Relaxed structures: amorphous Zn69Zr19Hf12 oxide

A learned potential made each cell by melting and quenching, and DFT then relaxed it at 0 K.

A cell of the glass, with its volume free (Hf5O55Zn29Zr8), relaxed in r2SCAN+rVV10:
97
Lattice="10.6576 0 0 0 10.6576 0 0 0 10.6576" pbc="T T T"
O 6.665 3.673 0.099
O 10.231 9.157 0.07
Zn 8.744 4.526 0.228
Zn 6.892 1.786 0.3
O 4.197 5.808 0.293
O 0.145 1.014 0.431
O 4.812 9.097 0.363
Hf 8.918 7.605 0.656
O 7.652 6.05 0.788
Zr 2.712 4.225 1.019
O 2.619 10.648 1.075
Zr 5.788 5.268 1.32
Zn 9.503 10.432 1.461
O 5.317 0.974 1.606
O 8.024 1.001 1.604
Zn 1.51 7.479 1.659
O 9.672 4.103 1.895
O 7.975 8.856 2.002
Zn 1.187 1.091 2.115
O 4.481 3.931 2.062
O 1.674 5.573 2.086
Zn 3.901 9.447 2.093
O 1.967 2.764 2.177
O 10.263 7.206 2.172
Zn 6.692 10.293 2.294
Zn 8.673 2.605 2.471
Zn 5.207 2.413 2.946
O 5.882 6.292 3.021
O 2.704 8.288 3.041
O 0.055 10.516 3.039
Zr 10.553 5.344 3.236
O 6.974 3.22 3.439
Zn 8.779 7.825 3.555
O 5.266 9.655 3.562
O 8.739 5.956 4.034
Zn 5.616 7.852 3.975
Zn 2.359 2.937 4.056
O 9.211 1.888 4.171
Zn 6.973 5.23 4.291
O 3.944 2.011 4.389
O 1.006 4.149 4.581
O 0.682 6.842 4.763
O 8.587 9.23 4.804
Hf 9.949 0.095 4.885
Zr 2.281 8.069 4.938
Zn 4.611 0.221 5.008
Zr 7.611 2.537 5.321
O 5.937 4.334 5.703
O 3.354 6.492 5.744
O 6.168 7.27 5.72
O 0.79 9.38 5.686
O 0.734 1.286 5.838
O 6.038 1.241 5.865
Zn 10.652 3.068 5.961
O 3.387 9.632 6.022
O 8.906 3.841 6.145
Zn 1.697 5.412 6.118
Zn 4.709 2.796 6.183
O 8.558 0.842 6.336
Zn 10.377 7.656 6.304
Zn 7.394 8.681 6.255
Zr 5.099 5.985 6.897
Zr 1.846 0.15 7.076
O 3.296 1.684 7.086
O 1.194 3.888 7.288
O 8.897 8.108 7.361
O 0.825 6.532 7.517
O 6.235 9.603 7.584
Zn 4.331 9.161 7.694
Hf 7.124 0.78 7.782
O 6.792 2.727 7.852
Zn 8.172 4.135 7.869
O 4.209 4.244 7.856
O 6.812 5.544 8.197
O 4.494 7.354 8.321
O 0.698 9.473 8.328
Zr 2.579 3.028 8.493
Zn 8.134 6.827 8.605
O 1.242 1.352 8.767
Zn 0.249 4.999 8.778
Zn 9.326 9.479 8.762
O 8.693 0.614 9.032
O 3.203 10.279 8.996
Zn 5.73 3.9 9.063
Zn 0.84 7.534 9.113
O 9.443 3.712 9.283
Zn 10.076 1.907 9.511
O 6.007 0.644 9.606
Zn 6.211 9.241 9.723
O 9.833 6.47 9.78
O 7.832 8.401 9.77
O 1.728 4.338 9.913
Zn 3.834 7.531 10.145
O 3.673 2.527 10.234
Hf 1.282 10.218 10.167
O 1.997 8.124 10.546
Hf 4.21 0.64 10.562

A cell of the glass, with its volume free (Hf5O55Zn29Zr8), relaxed in r2SCAN+rVV10:
97
Lattice="10.8281 0 0 0 10.8281 0 0 0 10.8281" pbc="T T T"
O 4.054 8.939 0.029
Zn 1.224 9.713 0.028
O 8.88 5.923 0.069
O 4.665 1.683 0.447
Zn 2.024 4.513 0.443
Zn 6.659 1.956 0.494
Zn 6.846 5.834 0.468
Zr 9.222 7.983 0.578
O 6.683 3.833 0.701
Zn 3.886 10.815 0.863
Zn 9.402 0.33 0.966
O 7.117 7.893 1.03
O 2.026 0.026 1.346
O 7.576 0.511 1.338
Zr 1.183 1.861 1.263
Zn 5.37 8.658 1.389
O 3.711 4.382 1.506
O 0.589 4.202 1.703
O 9.991 9.44 1.731
Zn 9.675 5.089 1.785
O 10.346 1.582 2.177
Zn 4.164 2.535 2.186
O 6.173 5.675 2.483
O 9.143 6.928 2.465
O 5.031 10.342 2.532
Zn 6.786 3.841 2.732
Zn 4.278 5.922 2.822
O 2.353 2.347 2.955
O 8.701 4.035 3.084
Hf 7.25 7.28 3.088
Hf 6.882 0.23 3.176
O 5.851 2.107 3.211
O 4.975 7.848 3.196
Zn 1.584 4.514 3.31
Zn 9.55 9.683 3.542
Zn 9.532 2.392 3.638
O 7.529 9.191 3.552
O 2.863 5.704 4.026
O 8.649 0.657 4.255
Zr 4.277 9.53 4.415
O 3.658 0.664 4.899
Zr 2.117 1.955 5.043
O 1.004 3.723 5.01
O 6.483 3.973 4.959
Zn 8.419 4.525 4.995
O 7.625 6.57 4.956
O 6.043 0.037 5.12
O 0.596 0.624 5.13
O 10.028 8.982 5.227
Zr 5.392 2.206 5.324
O 2.6 8.804 5.332
O 9.397 2.818 5.601
O 3.716 3.191 5.667
Zn 6.081 5.726 5.684
Zn 3.077 5.035 5.786
O 5.182 8.58 5.949
Zn 0.989 9.592 5.902
O 9.791 5.501 6.039
Zr 9.631 0.853 6.18
Hf 9.168 7.444 6.161
Zn 3.622 7.611 6.626
O 4.619 5.89 6.798
Hf 6.514 9.809 6.835
Zr 0.023 3.96 6.853
O 6.252 2.031 7.04
O 1.641 2.359 7.249
O 7.695 8.222 7.176
O 8.187 0.042 7.304
O 1.897 5.141 7.362
O 0.125 10.565 7.543
O 10.607 7.674 7.567
O 9.922 2.257 7.918
Zn 7.883 2.702 7.966
O 7.485 4.621 7.987
Zn 5.601 5.013 8.305
Zn 2.715 3.601 8.393
O 2.875 7.879 8.371
O 5.411 10.419 8.397
O 10.63 5.017 8.692
Zr 1.135 6.617 8.74
Zn 10.114 9.209 8.656
Hf 0.87 1.236 8.827
Zn 5.318 1.628 8.772
O 4.506 3.416 8.932
Zn 3.732 9.614 8.951
Zn 8.8 5.177 9.172
O 2.276 10.758 9.308
Zn 7.769 10.775 9.352
O 7.204 1.68 9.504
O 8.648 9.277 9.901
O 5.366 5.938 10.028
Zn 3.881 7.121 10.084
O 1.662 2.765 10.176
O 0.282 8.126 10.23
O 2.273 6.047 10.28
O 10.736 0.682 10.494
Zn 4.838 4.024 10.783

A cell of the glass, with its volume free (Hf5O55Zn29Zr8), relaxed in r2SCAN+rVV10:
97
Lattice="10.6061 0 0 0 10.6061 0 0 0 10.6061" pbc="T T T"
O 7.896 0.183 0.005
O 2.485 2.217 0.015
O 10.582 10.537 0.039
O 4.678 4.064 0.126
O 2.859 10.046 0.242
Zn 5.263 6.065 0.37
Hf 9.394 1.552 0.454
O 5.545 1.111 0.733
O 9.142 5.724 0.964
O 8.001 8.258 1.08
Zn 1.244 9.376 1.068
Hf 6.498 9.608 1.128
Zr 6.152 3.087 1.211
Zr 0.463 6.25 1.182
O 5.24 7.951 1.336
Zn 3.691 0.816 1.406
O 8.111 2.715 1.616
Zn 1.807 3.095 1.597
O 6.462 5.348 1.912
O 0.019 2.027 1.997
O 1.991 7.281 2.34
O 0.767 4.567 2.368
Zn 3.626 8.234 2.412
Zr 8.089 6.662 2.528
O 3.588 4.589 2.698
Zn 9.554 3.632 2.823
O 4.269 10.012 2.832
O 2.838 1.888 2.935
O 10.053 7.337 2.865
O 0.967 9.856 2.884
O 6.995 10.261 2.903
O 5.8 2.603 3.243
Zn 5.017 5.863 3.162
Zn 0.939 1.093 3.401
Zn 7.499 1.323 3.527
Zn 2.063 5.413 3.591
O 8.724 5.218 3.885
Hf 0.856 8.227 3.992
Zn 5.758 9.175 4.016
O 4.508 7.489 4.148
O 7.19 7.724 4.055
Zr 4.035 3.288 4.234
Zn 3.459 0.281 4.336
O 8.569 2.69 4.305
Zn 7.114 3.961 4.507
O 5.376 4.824 4.832
O 2.009 6.834 4.954
Zn 8.403 8.96 5.142
O 2.311 4.127 5.157
O 2.37 9.415 5.174
O 8.167 0.238 5.261
O 0.641 1.159 5.291
O 3.614 1.78 5.605
Zn 6.594 6.443 5.641
Zn 9.413 4.8 5.74
O 10.344 8.69 5.691
Zn 9.376 1.683 5.776
Zr 3.611 7.971 5.878
O 4.925 9.925 5.867
Zn 1.595 2.607 6.218
Zn 6.559 0.403 6.285
O 7.525 4.81 6.346
Zn 0.895 10.161 6.381
Zn 1.871 5.459 6.499
O 7.903 7.684 6.555
O 10.185 3.2 6.694
O 0.012 5.767 7.04
O 5.331 7.415 6.99
Zn 3.696 0.547 7.116
Zn 9.746 7.445 7.214
O 6.817 2.065 7.336
O 2.695 6.96 7.487
O 1.957 0.1 7.851
O 7.298 10.166 7.907
O 2.077 3.628 7.967
Hf 6.912 3.913 8.045
O 4.93 4.322 8.024
Zr 6.874 8.218 8.247
Zn 4.494 6.169 8.304
Zr 10.593 4.084 8.566
O 4.455 1.454 8.67
O 8.677 4.652 8.804
O 8.844 7.868 8.948
Zr 6.41 0.897 9.198
Hf 3.627 3.182 9.219
Zn 1.831 6.926 9.253
O 6.447 6.418 9.36
O 10.252 2.41 9.566
Zn 1.632 0.639 9.663
O 5.709 9.437 9.687
O 6.962 2.786 9.838
Zn 8.321 6.178 9.919
O 0.942 5.276 9.992
O 3.669 6.82 9.972
Zn 4.018 8.666 10.275
Zn 9.412 8.991 10.407
O 0.646 7.889 10.52

A cell of the glass, with its volume free (Hf5O55Zn29Zr8), relaxed in r2SCAN+rVV10:
97
Lattice="10.7115 0 0 0 10.7115 0 0 0 10.7115" pbc="T T T"
Zn 8.411 8.208 0.078
Hf 6.473 0.796 0.304
Zn 0.21 0.067 0.491
O 8.624 3.936 0.773
Zn 3.19 9.964 0.847
O 6.972 9.461 0.866
Zn 10.099 2.772 1.018
O 10.143 8.833 1.006
Zn 2.499 2.156 1.11
O 1.092 3.628 1.126
Zn 6.037 6.153 1.195
O 4.703 0.368 1.289
O 7.768 6.902 1.343
Zn 4.111 4.237 1.392
O 1.861 0.394 1.551
Zn 1.203 5.499 1.637
O 10.006 1.106 1.949
Zn 7.125 3.318 1.945
Zn 8.871 5.464 2.108
O 6.938 1.398 2.221
O 4.893 7.644 2.227
O 3.703 2.631 2.531
O 5.854 4.683 2.464
O 2.886 5.29 2.622
O 10.507 6.316 2.798
Zr 6.75 8.498 2.753
Zn 8.528 0.421 2.904
Hf 10.492 8.436 3.098
O 8.613 9.197 3.227
Zn 0.788 1.128 3.303
Zr 4.913 1.1 3.265
O 1.955 8.022 3.335
O 8.28 4.144 3.532
Hf 3.645 6.863 3.577
O 5.946 10.022 3.83
O 7.037 6.858 3.912
O 0.585 10.045 3.993
Zn 3.539 3.826 4.109
O 3.324 0.37 4.442
O 5.495 2.652 4.406
O 0.359 2.572 4.545
Hf 6.534 4.94 4.557
O 8.439 1.006 4.74
O 4.589 5.447 4.803
Zn 0.19 6.02 4.812
Zr 9.075 2.849 4.988
Zr 2.321 9.392 4.957
O 10.033 7.764 5.093
O 3.635 7.903 5.338
Zn 7.128 10.438 5.311
Zn 8.139 7.452 5.443
O 2.923 3.118 5.726
O 1.821 5.479 5.676
O 7.331 3.566 5.894
O 9.968 4.681 5.879
Zn 2.982 1.319 6.233
Zn 5.893 2.399 6.281
Hf 1.077 3.605 6.327
O 7.289 6.007 6.348
O 7.477 8.923 6.474
Zn 3.476 6.161 6.572
O 1.294 9.179 6.671
O 6.517 0.65 6.968
Zn 10.2 8.506 6.977
O 9.516 2.587 7.149
O 1.317 1.608 7.24
Zn 8.448 4.573 7.226
O 3.561 10.399 7.208
O 4.72 2.595 7.813
O 9.468 10.138 7.843
O 4.781 5.604 7.944
Zn 4.835 0.749 8.137
Zn 6.558 6.477 8.069
Zr 10.383 1.182 8.232
O 1.11 4.284 8.241
O 2.552 7.15 8.178
Zr 7.48 10.004 8.15
Zr 2.467 9.154 8.333
Zn 0.817 6.104 8.467
O 10.15 7.389 8.582
O 7.192 4.481 8.761
Zr 5.06 4.01 9.181
O 7.098 8.059 9.181
O 5.735 10.436 9.417
O 8.096 1.022 9.64
O 1.097 9.853 9.592
Zn 7.968 3.068 9.814
Zn 1.485 3.503 9.887
O 0.16 1.856 10.041
Zn 3.244 6.66 10.034
Zn 0.368 8.031 10.219
O 3.654 8.678 10.228
O 3.399 3.275 10.339
Zn 5.565 8.652 10.297
O 6.086 2.757 10.632
O 1.406 6.435 10.633
O 4.717 5.608 10.671

A cell of the glass, with its volume free (Hf5O55Zn29Zr8), relaxed in r2SCAN+rVV10:
97
Lattice="10.653 0 0 0 10.653 0 0 0 10.653" pbc="T T T"
O 2.112 1.312 0.054
Zr 8.42 6.29 0.12
O 1.882 7.277 0.195
O 3.901 9.638 0.169
Zn 5.307 0.547 0.408
Zr 3.838 7.677 0.635
Zn 0.666 2.446 0.792
Zn 3.576 4.054 0.836
O 10.256 5.723 0.787
O 0.882 9.858 0.847
O 1.72 4.114 0.906
O 8.95 8.211 0.852
O 7.209 0.268 0.987
O 5.373 3.754 1.434
Zn 7.24 8.93 1.386
O 5.768 7.586 1.501
Zr 1.336 5.974 1.72
Hf 2.51 0.042 1.76
O 4.229 1.099 1.922
O 7.835 5.615 1.892
O 3.546 5.979 1.931
Zn 5.903 5.534 1.982
Zn 10.428 8.794 1.981
O 1.104 1.76 2.516
O 3.577 8.819 2.556
Zn 5.145 2.476 2.907
Zn 7.644 0.437 2.999
O 0.746 7.455 3.092
O 9.481 9.902 3.313
O 6.942 9.149 3.397
Hf 5.223 8.032 3.545
O 1.429 4.947 3.611
Zn 1.94 3.061 3.685
O 1.751 10.364 3.671
Zn 8.033 5.763 3.762
Zn 3.481 5.334 3.923
Zr 0.006 0.777 4.03
O 8.876 1.774 3.974
O 3.85 3.461 4.002
O 5.938 6.188 3.976
Zn 2.113 8.495 4.033
O 6.281 1.443 4.105
Zn 0.224 6.073 4.589
O 3.55 7.075 4.647
Zn 8.582 8.73 4.592
O 7.636 4.253 4.846
O 9.127 6.881 4.893
Zn 5.151 0.305 5.101
O 1.143 2.179 5.295
O 5.19 9.039 5.369
Zr 7.743 2.445 5.524
Zn 4.071 2.918 5.901
Zn 6.171 5.137 5.859
O 2.333 9.06 5.949
O 10.562 0.005 5.963
O 3.735 0.997 6.15
O 10.625 5.371 6.405
O 5.915 3.109 6.542
Hf 3.751 7.811 6.52
Zr 1.853 0.283 6.584
O 2.731 4.126 6.572
O 8.414 8.736 6.593
O 7.203 0.59 6.744
Zn 6.605 9.326 6.842
O 9.309 2.781 6.935
Zr 0.721 3.465 6.895
O 4.749 5.982 7.049
O 7.302 6.188 7.128
Hf 9.24 6.691 7.158
Zn 9.107 10.561 7.231
O 2.413 7.01 7.782
Zn 6.036 1.697 7.941
O 1.521 1.802 7.97
O 5.112 8.613 7.954
Zr 3.139 5.178 8.277
O 10.203 7.831 8.508
O 1.992 9.862 8.458
Zn 8.637 3.494 8.64
Hf 6.062 6.737 8.647
O 1.326 4.405 8.667
O 9.167 5.351 8.897
Zn 3.901 9.91 8.895
Zn 1.357 8.012 9.064
O 9.497 0.091 9.168
O 4.765 0.972 9.174
Zn 3.055 2.072 9.216
O 7.192 2.444 9.353
O 4.055 3.746 9.517
O 7.45 7.862 9.491
Zn 9.086 8.949 9.643
Zn 0.776 0.206 9.726
O 4.295 6.527 9.677
Zn 0.051 4.518 10.007
O 6.707 5.381 9.991
Zn 5.96 3.617 10.206
Zn 8.428 1.281 10.397
O 9.761 2.755 10.386

A cell of the glass, with its volume free (Hf5O55Zn29Zr8), relaxed in r2SCAN+rVV10:
97
Lattice="10.7329 0 0 0 10.7329 0 0 0 10.7329" pbc="T T T"
Zn 0.416 7.501 0.033
O 3.057 3.798 0.209
O 6.124 3.914 0.259
O 8.574 9.913 0.337
Zn 7.93 8.049 0.597
O 2.034 6.675 0.658
O 8.724 2.397 0.759
O 10.552 4.508 0.851
Zn 6.445 5.753 1.002
O 6.276 1.083 1.096
O 1.184 1.449 1.086
O 3.708 9.01 1.193
O 9.654 7.501 1.334
O 4.641 6.457 1.449
Hf 2.088 10.35 1.465
Zn 10.552 2.701 1.737
Zr 6.886 2.881 1.974
Zn 3.819 4.681 2.027
Zn 9.826 9.395 2.039
Zn 7.004 10.353 2.023
Zn 9.52 5.66 2.069
O 6.757 8.312 2.108
O 7.679 4.951 2.376
Zn 1.571 7.1 2.533
O 5.109 3.371 2.727
O 0.894 9.128 2.686
Zr 4.828 8.324 2.871
O 2.714 0.154 3.308
O 0.269 5.943 3.319
O 8.515 10.112 3.273
O 7.768 2.083 3.622
O 5.573 10.161 3.579
O 0.278 2.884 3.656
O 2.958 7.85 3.7
O 3.085 4.821 3.926
Zn 7.719 8.358 3.873
Zn 6.868 5.589 4.08
Zn 1.666 1.645 4.212
O 5.475 6.961 4.222
Zn 1.206 4.548 4.327
Zn 4.551 3.455 4.599
Zn 9.362 2.634 4.697
Hf 1.799 9.337 4.683
Zn 4.335 0.378 4.814
O 8.322 6.79 4.788
Hf 7.448 0.389 4.889
Zn 10.188 6.646 4.935
Zn 3.727 6.374 4.952
O 0.748 0.21 5.246
O 3.307 2.108 5.23
O 6.109 4.324 5.362
O 0.619 8.045 5.607
O 7.265 9.303 5.609
O 5.876 1.153 5.884
O 3.37 9.747 5.92
O 8.968 1.074 5.968
O 9.086 3.959 6.066
O 0.61 5.494 6.126
Zn 7.614 7.766 6.525
O 0.758 2.558 6.636
O 3.095 6.987 6.637
Hf 7.334 4.403 6.92
Hf 10.681 0.683 7.047
Zn 2.729 2.047 7.03
Zn 3.97 8.563 7.31
O 7.112 6.247 7.432
Zr 10.688 4.154 7.541
Zr 1.241 7.158 7.466
Zn 5.845 1.543 7.697
O 0.352 9.501 7.738
O 6.215 3.368 8.187
O 1.723 0.88 8.314
O 8.15 8.685 8.289
O 8.9 4.55 8.604
O 1.268 5.403 8.568
O 9.444 0.65 8.744
O 3.711 2.527 8.656
Zn 6.519 9.303 8.81
Zn 8.406 6.503 8.974
O 10.243 7.345 9.043
O 2.348 8.034 9.024
O 4.756 8.832 9.05
Zn 2.031 9.906 9.1
O 6.403 0.5 9.195
O 4.324 5.888 9.302
Zr 9.744 9.45 9.288
O 0.436 3.056 9.36
Zr 4.79 4.04 9.553
Zr 2.06 2.131 10.038
Zn 8.073 1.005 10.249
Zn 9.384 3.674 10.217
O 7.032 6.823 10.275
Zr 3.831 7.444 10.406
O 3.16 0.385 10.539
Zn 5.011 0.44 10.544
Zn 1.403 4.984 10.485
O 0.711 9.55 10.715
